Relaxed point defects in SiP2 (Pnma)

Each is one defect in a periodic cell, named by the atoms that it adds and removes. Nearby atoms may have rearranged, and its site needn't be the most stable one. Unless it was free, the lattice is the bulk crystal's, which may come from another functional.

One interstitial Si atom (P48Si25, charge -1, atomic moments summing to 0.4 μB), relaxed in r2SCAN+rVV10:
73
Lattice="10.1665 0 0 0 10.3056 0 0 0 14.132" pbc="T T T"
P 2.078 2.576 0.643
P 2.135 6.019 0.617
P 2.087 9.439 0.659
P 0.886 4.333 1.418
P 0.898 0.848 1.509
P 5.12 0.859 1.471
P 0.9 7.695 1.459
P 5.174 4.275 1.674
P 5.175 7.745 1.674
Si 3.808 2.559 2.108
Si 3.846 6.011 2.131
Si 3.82 9.465 2.123
P 8.033 2.549 2.862
P 7.987 6.014 2.858
P 7.994 9.478 2.909
Si 6.542 0.888 3.292
Si 6.675 4.25 3.37
Si 6.656 7.752 3.385
Si 1.547 4.34 3.626
Si 1.58 0.845 3.731
Si 1.579 7.71 3.675
P 2.88 2.62 4.164
P 2.958 6.006 4.175
P 2.949 9.431 4.203
P 5.05 1.065 4.882
Si 8.942 2.564 4.924
Si 8.887 6.01 4.911
Si 8.921 9.448 4.96
P 0.107 4.318 5.32
P 0.101 7.706 5.35
P 0.111 0.852 5.427
P 6.02 4.203 5.609
P 6.007 7.747 5.632
Si 6.834 0.876 5.992
P 7.163 5.992 6.394
P 7.527 2.923 6.648
P 7.45 9.125 6.654
P 2.992 0.848 7.794
P 2.995 4.282 7.782
P 2.994 7.715 7.782
P 4.174 2.569 8.646
P 4.174 9.435 8.644
P 10.125 2.555 8.737
P 4.166 6.002 8.653
P 10.105 6 8.706
P 10.123 9.446 8.733
Si 1.281 0.849 9.285
Si 1.267 4.289 9.255
Si 1.266 7.716 9.254
P 7.18 0.852 9.863
P 7.172 4.287 9.854
P 7.172 7.72 9.85
Si 8.545 2.575 10.345
Si 8.541 6.006 10.33
Si 8.543 9.436 10.341
Si 3.47 2.576 10.861
Si 3.46 6.006 10.867
Si 3.471 9.434 10.859
P 2.094 4.286 11.35
P 2.094 7.723 11.349
P 2.119 0.85 11.366
Si 6.353 4.293 11.949
Si 6.355 7.719 11.947
Si 6.338 0.854 11.953
P 5.026 2.58 12.486
P 5.027 6.006 12.488
P 9.253 6.01 12.545
P 5.026 9.429 12.484
P 9.246 2.573 12.554
P 9.247 9.445 12.551
P 8.072 0.853 13.417
P 8.08 4.295 13.421
P 8.081 7.72 13.419

One interstitial P atom (P49Si24, charge +1), relaxed in r2SCAN+rVV10:
73
Lattice="10.1665 0 0 0 10.3056 0 0 0 14.132" pbc="T T T"
P 2.649 6.52 0.479
P 2.112 9.637 0.743
P 2.08 2.697 0.847
P 0.557 5.893 0.787
P 5.184 0.917 1.666
P 0.977 0.966 1.701
P 5.246 4.305 1.668
P 1.381 7.786 1.722
P 5.253 7.782 1.695
P 0.677 3.992 1.99
Si 3.892 9.491 2.219
Si 3.878 2.641 2.262
Si 3.989 6.031 2.25
P 8.119 2.562 2.811
P 8.161 6.009 2.829
P 8.174 9.492 2.805
Si 6.741 0.867 3.315
Si 6.786 4.286 3.308
Si 6.831 7.769 3.303
Si 1.719 0.902 3.901
Si 1.689 4.282 3.985
Si 1.806 7.754 3.99
P 3.118 5.99 4.332
P 3.128 9.511 4.344
P 3.109 2.599 4.386
Si 8.965 2.587 4.916
Si 8.984 6.017 4.928
Si 8.986 9.491 4.904
P 0.135 0.89 5.49
P 6.047 0.856 5.53
P 6.069 4.31 5.514
P 0.123 7.758 5.452
P 6.079 7.75 5.496
P 0.097 4.305 5.561
P 7.228 2.583 6.374
P 7.237 6.037 6.372
P 7.246 9.461 6.371
P 2.973 0.872 7.781
P 2.972 4.308 7.783
P 2.978 7.747 7.777
P 4.154 2.593 8.63
P 4.158 6.029 8.62
P 4.157 9.466 8.63
P 10.096 2.589 8.681
P 10.094 6.031 8.65
P 10.093 9.467 8.677
Si 1.241 0.876 9.247
Si 1.229 4.315 9.243
Si 1.232 7.747 9.233
P 7.132 0.873 9.8
P 7.111 4.276 9.75
P 7.102 7.777 9.758
Si 8.442 6.032 10.18
Si 8.505 2.589 10.267
Si 8.503 9.466 10.266
Si 3.443 2.597 10.845
Si 3.442 6.033 10.829
Si 3.443 9.468 10.845
P 2.078 0.879 11.338
P 2.078 4.318 11.333
P 2.073 7.748 11.321
Si 6.322 0.875 11.906
Si 6.327 4.299 11.863
Si 6.325 7.752 11.876
P 9.195 6.031 12.345
P 5.031 6.018 12.428
P 5.01 2.594 12.466
P 9.242 2.588 12.469
P 5.008 9.459 12.469
P 9.24 9.471 12.469
P 8.078 4.323 13.301
P 8.082 7.731 13.308
P 8.071 0.875 13.351

One interstitial P atom (P49Si24, charge +3), relaxed in r2SCAN+rVV10:
73
Lattice="10.1665 0 0 0 10.3056 0 0 0 14.132" pbc="T T T"
P 2.112 2.579 0.695
P 2.135 6.011 0.729
P 2.127 9.47 0.731
P 0.947 7.734 1.55
P 0.93 0.89 1.578
P 5.174 0.854 1.591
P 0.929 4.268 1.567
P 5.17 4.315 1.593
P 5.047 7.739 1.731
Si 3.853 2.582 2.152
Si 3.791 5.926 2.266
Si 3.79 9.547 2.263
P 8.131 2.587 2.721
P 8.188 5.97 2.674
P 8.192 9.502 2.676
Si 6.924 7.736 3.138
Si 6.765 0.868 3.199
Si 6.762 4.298 3.199
Si 1.646 0.885 3.801
Si 1.643 4.277 3.796
Si 1.646 7.735 3.788
P 3.047 2.585 4.26
P 2.992 6.012 4.336
P 2.995 9.46 4.335
Si 8.92 2.584 4.84
Si 8.947 6.012 4.815
Si 8.948 9.462 4.817
P 6.014 7.735 5.298
P 0.076 0.877 5.415
P 6.001 0.864 5.384
P 0.075 4.293 5.413
P 6.001 4.299 5.386
P 0.075 7.738 5.392
P 7.161 6.039 6.218
P 7.16 9.439 6.22
P 7.164 2.585 6.275
P 2.93 7.752 7.838
P 2.965 0.909 7.857
P 2.962 4.284 7.856
P 4.185 2.599 8.712
P 4.117 6.039 8.682
P 10.066 5.992 8.719
P 4.119 9.469 8.689
P 10.065 9.517 8.722
P 10.01 2.6 8.78
Si 1.218 0.911 9.317
Si 1.215 4.291 9.314
Si 1.163 7.756 9.262
P 7.248 7.753 9.735
P 7.054 0.858 9.992
P 7.052 4.345 9.994
Si 8.433 2.601 10.417
Si 8.539 6.008 10.363
Si 8.535 9.502 10.363
Si 3.463 2.603 10.922
Si 3.332 6.044 10.852
Si 3.333 9.468 10.861
P 2.058 0.909 11.429
P 2.059 4.298 11.422
P 1.986 7.754 11.387
Si 6.498 7.756 11.793
Si 6.366 0.95 12.153
Si 6.374 4.253 12.154
P 5.051 6.145 12.381
P 5.049 9.357 12.392
P 9.222 2.602 12.608
P 9.276 6.038 12.58
P 9.268 9.478 12.583
P 4.955 2.603 12.651
P 8.079 7.752 13.406
P 8.133 0.863 13.547
P 8.142 4.34 13.545
P 4.124 7.735 13.792

One interstitial P atom (P49Si24, charge -1), loosely relaxed in r2SCAN+rVV10:
73
Lattice="10.1665 0 0 0 10.3056 0 0 0 14.132" pbc="T T T"
P 2.772 9.347 0.096
P 2.053 2.445 0.773
P 2.059 6.097 0.772
P 0.769 9.389 0.784
P 0.987 4.259 1.609
P 5.246 0.851 1.679
P 5.098 4.265 1.685
P 5.26 7.679 1.684
P 0.59 1.117 1.851
P 0.594 7.378 1.878
Si 3.898 9.41 1.992
Si 3.828 2.492 2.202
Si 3.836 6.04 2.203
P 8.05 2.611 2.844
P 8.046 5.928 2.842
P 8.128 9.421 2.865
Si 6.758 0.85 3.327
Si 6.76 7.684 3.335
Si 6.615 4.264 3.368
Si 1.613 0.863 3.841
Si 1.69 4.263 3.802
Si 1.617 7.657 3.86
P 2.993 9.418 4.081
P 3.041 2.533 4.312
P 3.046 5.992 4.316
Si 8.951 2.569 4.905
Si 8.944 5.968 4.907
Si 8.96 9.423 4.949
P 0.13 4.272 5.436
P 0.092 0.845 5.502
P 6.058 0.833 5.543
P 0.087 7.694 5.508
P 6.053 7.703 5.545
P 5.993 4.263 5.603
P 7.229 2.557 6.394
P 7.224 5.978 6.394
P 7.228 9.424 6.403
P 3.06 0.866 7.772
P 3.048 4.306 7.783
P 3.06 7.749 7.766
P 4.227 2.59 8.635
P 4.223 6.029 8.634
P 4.228 9.462 8.649
P 0.019 2.598 8.677
P 0.021 6.016 8.671
P 0.011 9.464 8.655
Si 1.324 0.874 9.235
Si 1.322 7.748 9.226
Si 1.33 4.308 9.257
P 7.207 0.905 9.739
P 7.215 7.711 9.733
P 7.226 4.31 9.788
Si 8.541 9.466 10.204
Si 8.593 2.596 10.261
Si 8.599 6.025 10.258
Si 3.523 2.589 10.852
Si 3.52 6.037 10.853
Si 3.512 9.467 10.861
P 2.142 0.88 11.335
P 2.139 7.745 11.326
P 2.166 4.311 11.35
Si 6.435 7.744 11.843
Si 6.431 0.88 11.851
Si 6.405 4.314 11.89
P 5.147 9.46 12.419
P 9.318 9.469 12.374
P 5.106 2.584 12.456
P 9.316 2.607 12.465
P 5.106 6.042 12.455
P 9.322 6.019 12.463
P 8.169 0.863 13.306
P 8.144 4.313 13.347
P 8.172 7.76 13.3

One interstitial P atom (P49Si24, charge -3), loosely relaxed in r2SCAN+rVV10:
73
Lattice="10.1665 0 0 0 10.3056 0 0 0 14.132" pbc="T T T"
P 6.725 9.444 0.432
P 2.116 2.598 0.811
P 2.128 6.005 0.82
P 2.068 9.446 0.768
P 0.921 0.874 1.65
P 5.145 0.885 1.648
P 0.903 4.298 1.641
P 5.174 7.729 1.629
P 5.132 4.296 1.71
P 0.92 7.708 1.652
Si 3.837 9.447 2.194
Si 3.82 2.592 2.319
Si 3.842 6.014 2.323
P 8.076 9.446 2.719
P 8.104 2.575 2.803
P 8.102 6.015 2.808
Si 6.727 0.854 3.254
Si 6.734 4.293 3.277
Si 6.729 7.732 3.261
Si 1.628 0.86 3.859
Si 1.567 4.305 3.87
Si 1.624 7.729 3.861
P 3.025 9.452 4.301
P 2.937 2.614 4.384
P 2.947 5.993 4.376
Si 8.899 2.558 4.911
Si 8.899 6.018 4.913
Si 8.882 9.436 4.907
P 5.98 0.847 5.448
P 0.052 0.84 5.469
P 0.003 4.285 5.487
P 6.003 4.29 5.471
P 0.057 7.73 5.479
P 5.987 7.732 5.451
P 7.143 2.55 6.344
P 7.148 6.024 6.349
P 7.138 9.445 6.374
P 2.915 0.872 7.72
P 2.908 7.705 7.724
P 2.948 4.288 7.764
P 4.099 9.441 8.52
P 4.142 2.557 8.568
P 4.13 6.018 8.572
P 10.092 6.008 8.646
P 10.087 2.564 8.654
P 10.075 9.443 8.751
Si 1.241 0.859 9.243
Si 1.222 4.288 9.238
Si 1.235 7.719 9.244
P 7.133 4.286 9.767
P 7.171 0.843 9.87
P 7.177 7.731 9.874
Si 8.542 2.605 10.302
Si 8.547 5.965 10.3
Si 8.535 9.444 10.4
Si 3.489 2.588 10.802
Si 3.481 6.01 10.81
Si 3.546 9.451 10.77
P 2.15 0.847 11.288
P 2.108 4.294 11.312
P 2.142 7.748 11.29
Si 6.389 4.295 11.892
Si 6.362 0.857 11.976
Si 6.378 7.738 11.988
P 9.388 5.926 12.348
P 5.038 2.595 12.437
P 9.372 2.649 12.368
P 5.044 5.996 12.436
P 5.062 9.448 12.591
P 9.254 9.46 12.594
P 8.203 4.299 13.246
P 8.026 0.795 13.519
P 8.03 7.82 13.543

One interstitial P atom (P49Si24, charge +2, atomic moments summing to 0.5 μB), loosely relaxed in r2SCAN+rVV10:
73
Lattice="10.1665 0 0 0 10.3056 0 0 0 14.132" pbc="T T T"
P 2.062 2.498 0.744
P 2.072 9.395 0.739
P 2.133 5.911 0.779
P 0.895 0.794 1.614
P 5.135 0.782 1.618
P 0.855 4.147 1.641
P 5.127 4.229 1.65
P 0.93 7.644 1.581
P 4.999 7.609 1.747
Si 3.808 2.495 2.195
Si 3.76 9.446 2.24
Si 3.755 5.831 2.354
P 8.134 5.911 2.727
P 8.122 9.428 2.711
P 8.08 2.515 2.757
Si 6.707 0.801 3.236
Si 6.721 4.226 3.248
Si 6.848 7.664 3.181
Si 1.618 0.797 3.824
Si 1.593 4.182 3.838
Si 1.614 7.654 3.817
P 3.007 2.498 4.306
P 2.98 9.373 4.331
P 2.93 5.918 4.405
Si 8.905 9.397 4.84
Si 8.885 2.516 4.868
Si 8.913 5.953 4.856
P 0.043 0.805 5.433
P 5.969 0.797 5.434
P 5.98 4.236 5.442
P 0.043 7.682 5.422
P 5.976 7.668 5.362
P 0.03 4.226 5.455
P 7.143 2.514 6.318
P 7.142 5.977 6.274
P 7.135 9.375 6.264
P 3 0.972 7.806
P 3 4.38 7.811
P 2.988 7.832 7.802
P 4.187 6.116 8.63
P 4.177 9.553 8.649
P 4.197 2.679 8.666
P 10.094 2.689 8.729
P 10.102 6.096 8.715
P 10.115 9.571 8.699
Si 1.235 7.835 9.246
Si 1.265 0.975 9.276
Si 1.262 4.39 9.275
P 7.239 7.849 9.768
P 7.174 0.983 9.854
P 7.129 4.432 9.93
Si 8.569 9.586 10.325
Si 8.53 2.701 10.359
Si 8.562 6.12 10.356
Si 3.4 6.119 10.799
Si 3.484 2.682 10.88
Si 3.462 9.567 10.856
P 2.092 7.846 11.349
P 2.106 0.97 11.377
P 2.105 4.391 11.38
Si 6.463 7.927 11.836
Si 6.38 1.004 11.961
Si 6.403 4.328 12.075
P 5.099 6.201 12.347
P 5.072 9.554 12.453
P 5.01 2.668 12.558
P 9.271 2.69 12.568
P 9.275 6.129 12.574
P 9.271 9.572 12.555
P 8.1 0.97 13.435
P 8.086 7.847 13.4
P 8.144 4.405 13.498
P 4.022 7.369 13.86

One interstitial P atom (P49Si24, charge -2, atomic moments summing to 0.5 μB), loosely relaxed in r2SCAN+rVV10:
73
Lattice="10.1665 0 0 0 10.3056 0 0 0 14.132" pbc="T T T"
P 6.762 9.454 0.417
P 2.102 2.593 0.8
P 2.105 6.01 0.79
P 2.075 9.456 0.761
P 0.911 0.871 1.64
P 0.9 4.299 1.632
P 0.917 7.724 1.632
P 5.152 0.89 1.671
P 5.136 4.294 1.694
P 5.165 7.729 1.666
Si 3.832 9.458 2.2
Si 3.817 2.59 2.296
Si 3.827 6.006 2.276
P 8.099 2.578 2.807
P 8.094 6.014 2.808
P 8.085 9.451 2.763
Si 6.732 0.86 3.284
Si 6.725 4.295 3.283
Si 6.734 7.732 3.287
Si 1.625 7.731 3.845
Si 1.622 0.862 3.852
Si 1.586 4.302 3.855
P 2.964 6.003 4.349
P 3.013 9.451 4.301
P 2.948 2.6 4.37
Si 8.908 2.572 4.911
Si 8.904 6.024 4.91
Si 8.897 9.448 4.934
P 0.059 0.858 5.479
P 6.002 0.859 5.481
P 0.029 4.3 5.476
P 6.008 4.298 5.485
P 0.068 7.733 5.471
P 5.995 7.736 5.48
P 7.164 2.571 6.361
P 7.16 6.027 6.36
P 7.153 9.448 6.397
P 2.928 0.867 7.729
P 2.931 7.705 7.731
P 2.961 4.288 7.765
P 4.113 9.44 8.54
P 4.15 2.557 8.575
P 4.144 6.015 8.584
P 10.088 2.572 8.679
P 10.091 5.999 8.662
P 10.084 9.438 8.73
Si 1.24 0.858 9.239
Si 1.238 4.29 9.243
Si 1.237 7.713 9.237
P 7.184 0.851 9.849
P 7.127 4.281 9.781
P 7.186 7.715 9.858
Si 8.542 2.612 10.323
Si 8.547 5.951 10.313
Si 8.536 9.438 10.367
Si 3.485 2.581 10.802
Si 3.481 6.009 10.815
Si 3.502 9.443 10.775
P 2.131 0.85 11.294
P 2.118 4.289 11.317
P 2.122 7.732 11.296
Si 6.34 0.856 11.932
Si 6.361 4.293 11.898
Si 6.369 7.728 11.958
P 5.024 2.585 12.441
P 9.361 2.689 12.42
P 9.374 5.868 12.378
P 5.034 6.002 12.449
P 5.039 9.443 12.514
P 9.257 9.436 12.563
P 8.141 4.296 13.292
P 8.02 0.778 13.447
P 8.024 7.812 13.515

Si in place of one P atom (P47Si25, charge +1), loosely relaxed in r2SCAN+rVV10:
72
Lattice="10.1665 0 0 0 10.3056 0 0 0 14.132" pbc="T T T"
P 2.072 2.557 0.762
P 2.074 5.989 0.773
P 2.067 9.42 0.756
P 5.1 0.83 1.52
P 5.136 4.277 1.62
P 5.139 7.695 1.618
P 0.933 0.832 1.663
P 0.931 4.262 1.671
P 0.923 7.704 1.661
Si 3.833 2.549 2.185
Si 3.823 5.985 2.217
Si 3.828 9.414 2.18
P 8.131 2.567 2.723
P 8.134 5.995 2.727
P 8.125 9.415 2.732
Si 6.733 0.838 3.031
Si 6.754 4.279 3.179
Si 6.748 7.7 3.189
Si 1.671 0.836 3.865
Si 1.685 4.261 3.867
Si 1.667 7.715 3.863
P 3.077 2.536 4.323
P 3.034 5.992 4.343
P 3.064 9.433 4.313
Si 8.944 5.99 4.839
Si 8.897 2.545 4.866
Si 8.895 9.443 4.875
Si 6.294 0.84 5.354
P 0.061 4.26 5.442
P 6.026 4.309 5.39
P 0.056 7.722 5.448
P 6.037 7.674 5.406
P 0.054 0.842 5.455
P 7.193 5.987 6.287
P 7.146 2.661 6.381
P 7.148 9.333 6.39
P 2.952 0.86 7.796
P 2.952 4.296 7.792
P 2.951 7.729 7.792
P 4.135 2.58 8.636
P 4.136 6.016 8.637
P 4.135 9.449 8.637
P 10.07 2.58 8.715
P 10.07 6.014 8.712
P 10.07 9.448 8.714
Si 1.217 0.863 9.261
Si 1.222 4.299 9.261
Si 1.221 7.732 9.262
P 7.142 0.865 9.84
P 7.139 4.3 9.843
P 7.139 7.732 9.843
Si 8.505 2.586 10.333
Si 8.506 6.017 10.332
Si 8.504 9.452 10.331
Si 3.428 2.585 10.858
Si 3.426 6.019 10.858
Si 3.428 9.45 10.859
P 2.065 0.864 11.345
P 2.062 4.3 11.35
P 2.061 7.734 11.351
Si 6.304 0.868 11.93
Si 6.306 4.306 11.934
Si 6.307 7.736 11.935
P 4.989 2.586 12.477
P 9.224 2.589 12.546
P 4.986 6.02 12.482
P 9.223 6.022 12.547
P 4.989 9.453 12.479
P 9.223 9.456 12.543
P 8.043 0.866 13.39
P 8.041 4.302 13.397
P 8.043 7.738 13.397

P in place of one Si atom (P49Si23, charge -1), relaxed in r2SCAN+rVV10:
72
Lattice="10.1665 0 0 0 10.3056 0 0 0 14.132" pbc="T T T"
P 2.077 2.546 0.742
P 2.125 5.971 0.737
P 2.075 9.384 0.716
P 0.908 0.809 1.59
P 5.106 0.789 1.582
P 5.182 4.243 1.637
P 0.88 4.261 1.618
P 0.895 7.663 1.588
P 5.149 7.7 1.633
Si 3.84 2.532 2.175
Si 3.864 5.972 2.191
Si 3.818 9.404 2.158
P 8.34 2.653 2.734
P 8.118 6.119 2.754
P 7.976 9.658 2.816
Si 6.829 4.302 3.195
P 6.635 1.073 3.296
Si 6.692 7.822 3.273
Si 1.635 0.847 3.788
Si 1.637 4.276 3.807
Si 1.635 7.71 3.781
P 3.021 2.556 4.278
P 3.011 5.997 4.283
P 3.003 9.428 4.256
Si 8.987 2.607 4.869
Si 8.931 6.041 4.851
Si 8.915 9.519 4.873
P 0.115 0.883 5.448
P 6.046 4.258 5.379
P 0.059 7.777 5.383
P 6.045 0.805 5.507
P 0.106 4.351 5.459
P 6.022 7.739 5.493
P 7.214 2.58 6.291
P 7.192 5.993 6.301
P 7.223 9.422 6.394
P 2.986 0.846 7.81
P 2.984 4.279 7.808
P 2.977 7.718 7.812
P 4.157 2.566 8.678
P 10.093 2.568 8.724
P 4.149 6.002 8.675
P 10.091 6.007 8.718
P 4.151 9.435 8.682
P 10.092 9.441 8.721
Si 1.248 0.852 9.274
Si 1.244 4.29 9.269
Si 1.243 7.725 9.276
P 7.147 0.855 9.843
P 7.153 4.287 9.838
P 7.149 7.722 9.835
Si 8.517 2.572 10.332
Si 8.516 6.009 10.329
Si 8.513 9.444 10.326
Si 3.433 2.57 10.886
Si 3.428 6.007 10.887
Si 3.428 9.437 10.891
P 2.062 0.853 11.372
P 2.062 4.286 11.369
P 2.057 7.721 11.376
Si 6.317 0.853 11.941
Si 6.321 4.29 11.933
Si 6.322 7.724 11.934
P 5.006 2.573 12.499
P 9.231 2.576 12.542
P 5.005 6.006 12.495
P 9.235 6.014 12.54
P 5.003 9.438 12.503
P 9.231 9.45 12.536
P 8.055 0.858 13.403
P 8.056 4.293 13.398
P 8.057 7.728 13.399

P in place of one Si atom (P97Si47, charge +1), relaxed in r2SCAN+rVV10:
144
Lattice="-10.1665 -10.3056 0 10.1665 -10.3056 0 -10.1665 0 14.132" pbc="T T T"
P 2.102 -14.615 0.721
P -8.064 -11.17 0.721
P 2.102 -11.178 0.719
P -8.071 -7.739 0.725
P 2.107 -7.74 0.704
P 2.102 -4.302 0.718
P -5.012 -16.323 1.633
P 0.919 -16.327 1.585
P -5.025 -12.898 1.641
P 0.924 -12.896 1.579
P 5.142 -12.883 1.64
P -9.247 -9.459 1.584
P 0.916 -9.453 1.558
P 5.155 -9.459 1.633
P -5.017 -9.448 1.632
P -5.016 -6.028 1.633
P 0.917 -6.027 1.559
P 0.924 -2.584 1.579
Si -6.341 -14.619 2.197
Si 3.832 -14.605 2.193
Si -6.335 -11.176 2.194
Si 3.826 -11.163 2.197
Si -6.345 -7.738 2.199
Si 3.841 -7.738 2.178
P -2.082 -18.042 2.768
P -2.081 -14.604 2.773
P -2.09 -11.178 2.759
P -2.071 -7.737 2.79
P -2.09 -4.294 2.758
P -2.081 -0.868 2.774
Si -3.461 -5.998 3.25
Si -3.45 -16.325 3.261
Si -3.462 -12.9 3.26
Si -3.462 -9.473 3.25
Si 6.717 -9.452 3.261
Si -3.462 -2.572 3.259
Si -8.537 -12.887 3.792
Si 1.629 -12.891 3.792
Si -8.541 -9.455 3.799
Si 1.631 -9.438 3.76
Si -8.54 -6.017 3.8
Si 1.632 -6.034 3.76
P -7.193 -14.616 4.297
P -7.167 -11.17 4.287
P 2.972 -11.16 4.297
P -7.173 -7.736 4.292
P 2.998 -7.736 4.276
P -7.167 -4.301 4.287
P -1.249 -7.733 4.826
Si -1.254 -18.039 4.866
Si -1.257 -14.596 4.873
Si -11.423 -11.177 4.873
Si -1.274 -11.177 4.853
Si -1.274 -4.289 4.852
P 0.065 -16.316 5.424
P -10.092 -12.905 5.424
P 0.074 -12.868 5.424
P -10.101 -9.457 5.423
P 0.032 -9.41 5.389
P 0.032 -6.056 5.388
P -4.161 -19.755 5.475
P -4.161 -16.321 5.475
P -4.167 -12.887 5.476
P -4.129 -9.439 5.476
P -4.13 -6.025 5.475
P -4.167 -2.578 5.476
P -2.983 -18.038 6.338
P -2.988 -14.602 6.344
P -13.154 -11.167 6.343
P -2.977 -11.176 6.345
P -2.939 -7.731 6.308
P -2.977 -4.288 6.345
P -7.192 -16.319 7.797
P -7.186 -12.884 7.794
P -7.185 -9.45 7.789
P 2.975 -9.45 7.796
P -7.185 -6.013 7.789
P -7.186 -2.579 7.794
P -6.009 -18.037 8.647
P -6.006 -11.167 8.649
P -6.004 -7.731 8.642
P -6.006 -4.296 8.65
P -10.23 -14.603 8.707
P -6.008 -14.602 8.65
P -10.232 -11.165 8.706
P -0.063 -11.163 8.706
P -10.234 -7.73 8.7
P -0.064 -7.73 8.711
P -10.232 -4.295 8.706
P -6.008 -0.861 8.65
Si -8.915 -16.319 9.271
Si -8.915 -12.882 9.264
Si -8.916 -9.446 9.259
Si 1.251 -9.448 9.271
Si -8.916 -6.015 9.259
Si -8.916 -2.579 9.264
P -2.997 -16.316 9.839
P -13.162 -12.879 9.839
P -2.995 -12.882 9.839
P -13.164 -9.446 9.839
P -2.994 -9.444 9.84
P -2.994 -6.011 9.84
Si -11.796 -14.597 10.328
Si -1.629 -14.599 10.329
Si -11.795 -11.162 10.329
Si -1.629 -11.164 10.327
Si -11.796 -7.728 10.324
Si -1.628 -7.728 10.333
Si -6.713 -18.034 10.867
Si -6.712 -14.599 10.868
Si -16.879 -11.163 10.868
Si -6.711 -11.163 10.866
Si -6.707 -7.728 10.862
Si -6.712 -4.293 10.866
P -8.077 -9.443 11.35
P -8.078 -19.751 11.361
P -8.078 -16.316 11.361
P -8.079 -12.88 11.355
P -8.077 -6.013 11.35
P -8.079 -2.575 11.355
Si -13.999 -12.879 11.931
Si -3.832 -12.878 11.931
Si -14 -9.443 11.931
Si -3.833 -9.444 11.932
Si -14 -6.008 11.93
Si -3.833 -6.008 11.932
P -11.089 -18.029 12.547
P -11.089 -14.593 12.543
P -5.148 -14.595 12.49
P -15.315 -11.162 12.49
P -11.089 -11.159 12.546
P -5.149 -11.161 12.489
P -0.922 -11.16 12.543
P -15.315 -7.726 12.488
P -11.086 -7.724 12.538
P -5.149 -7.726 12.488
P -11.09 -4.289 12.546
P -5.149 -4.29 12.488
P -12.269 -16.311 13.402
P -12.27 -12.877 13.402
P -2.104 -12.877 13.402
P -12.267 -9.438 13.398
P -2.102 -9.443 13.401
P -12.268 -6.011 13.398

Si in place of one P atom (P95Si49, charge -1), relaxed in r2SCAN+rVV10:
144
Lattice="-10.1665 -10.3056 0 10.1665 -10.3056 0 -10.1665 0 14.132" pbc="T T T"
P 2.105 -14.62 0.737
P -8.065 -11.187 0.738
P 2.091 -11.183 0.745
P 2.093 -7.753 0.745
P -8.063 -7.746 0.738
P 2.104 -4.313 0.737
P 0.92 -16.335 1.592
P 0.918 -12.908 1.597
P -9.238 -9.466 1.598
P -5.008 -9.464 1.63
P 0.905 -9.467 1.599
P 0.919 -6.028 1.595
P 0.919 -2.599 1.593
P -5.03 -16.339 1.658
P -5.015 -12.898 1.663
P 5.136 -12.896 1.658
P 5.135 -9.465 1.656
P -5.015 -6.032 1.662
Si -6.335 -14.61 2.21
Si 3.831 -14.625 2.211
Si -6.327 -11.169 2.201
Si 3.817 -11.181 2.218
Si -6.327 -7.761 2.201
Si 3.818 -7.749 2.219
P -2.096 -18.053 2.779
P -2.102 -14.61 2.795
P -2.112 -11.165 2.806
P -2.113 -7.76 2.804
P -2.102 -4.317 2.795
P -2.095 -0.877 2.78
Si -3.46 -16.333 3.274
Si -3.461 -12.885 3.303
Si 6.706 -9.465 3.27
Si -3.461 -6.042 3.303
Si -3.46 -2.595 3.274
Si -3.518 -9.462 3.355
Si -8.536 -12.89 3.805
Si 1.616 -12.909 3.815
Si -8.526 -9.463 3.814
Si 1.584 -9.463 3.828
Si -8.536 -6.035 3.805
Si 1.616 -6.018 3.814
P -7.174 -14.611 4.296
P -7.161 -11.179 4.3
P 2.968 -11.177 4.302
P -7.161 -7.745 4.3
P 2.968 -7.749 4.303
P -7.173 -4.313 4.297
Si -1.248 -18.05 4.867
Si -1.253 -14.613 4.883
Si -11.415 -11.179 4.869
Si -1.306 -11.184 4.914
Si -1.306 -7.735 4.911
Si -1.253 -4.308 4.883
P 0.066 -16.335 5.424
P -10.099 -12.894 5.426
P 0.06 -12.892 5.427
P -10.101 -9.462 5.425
P 0.024 -9.459 5.449
P 0.06 -6.029 5.425
P -4.156 -19.766 5.487
P -4.157 -16.348 5.488
P -4.157 -12.913 5.525
P -4.157 -6.007 5.524
P -4.157 -2.572 5.488
Si -4.319 -9.458 5.617
P -2.977 -18.056 6.338
P -2.985 -14.64 6.346
P -13.144 -11.17 6.34
P -2.986 -4.28 6.346
P -2.993 -11.227 6.399
P -2.99 -7.69 6.399
P -7.185 -16.319 7.796
P -7.183 -12.883 7.797
P -7.176 -9.449 7.783
P 2.98 -9.449 7.797
P -7.181 -6.015 7.795
P -7.186 -2.579 7.797
P -6.006 -18.037 8.654
P -10.229 -14.601 8.711
P -6.005 -14.602 8.656
P -10.225 -11.163 8.715
P -6.004 -11.166 8.655
P -0.062 -11.164 8.709
P -10.226 -7.733 8.714
P -6.003 -7.732 8.655
P -0.063 -7.732 8.707
P -10.229 -4.295 8.711
P -6.005 -4.295 8.655
P -6.006 -0.861 8.654
Si -8.914 -16.321 9.267
Si -8.912 -12.884 9.267
Si -8.901 -9.448 9.27
Si 1.252 -9.447 9.271
Si -8.911 -6.012 9.266
Si -8.914 -2.576 9.268
P -2.995 -16.317 9.841
P -13.161 -12.88 9.841
P -3 -12.883 9.838
P -13.16 -9.445 9.845
P -3 -9.445 9.833
P -3.001 -6.008 9.837
Si -11.796 -14.6 10.328
Si -1.629 -14.597 10.329
Si -11.792 -11.163 10.331
Si -1.633 -11.163 10.321
Si -11.792 -7.727 10.331
Si -1.633 -7.727 10.321
Si -6.708 -18.033 10.869
Si -6.711 -14.598 10.87
Si -16.875 -11.162 10.87
Si -6.715 -11.161 10.866
Si -6.715 -7.73 10.866
Si -6.71 -4.293 10.869
P -8.074 -19.75 11.362
P -8.076 -16.317 11.359
P -8.078 -12.881 11.36
P -8.08 -9.445 11.371
P -8.078 -6.009 11.36
P -8.075 -2.574 11.359
Si -13.994 -12.877 11.934
Si -3.828 -12.879 11.932
Si -13.994 -9.442 11.939
Si -3.831 -9.443 11.928
Si -13.994 -6.008 11.935
Si -3.828 -6.007 11.932
P -11.09 -18.028 12.536
P -11.09 -14.594 12.543
P -5.145 -14.596 12.49
P -15.312 -11.162 12.491
P -11.089 -11.159 12.546
P -5.147 -11.161 12.486
P -0.924 -11.158 12.537
P -15.313 -7.724 12.49
P -11.088 -7.722 12.546
P -5.147 -7.725 12.485
P -11.09 -4.286 12.544
P -5.145 -4.289 12.49
P -12.266 -16.313 13.404
P -12.267 -12.878 13.407
P -2.1 -12.875 13.404
P -12.264 -9.44 13.41
P -2.101 -9.44 13.398
P -12.266 -6.004 13.408
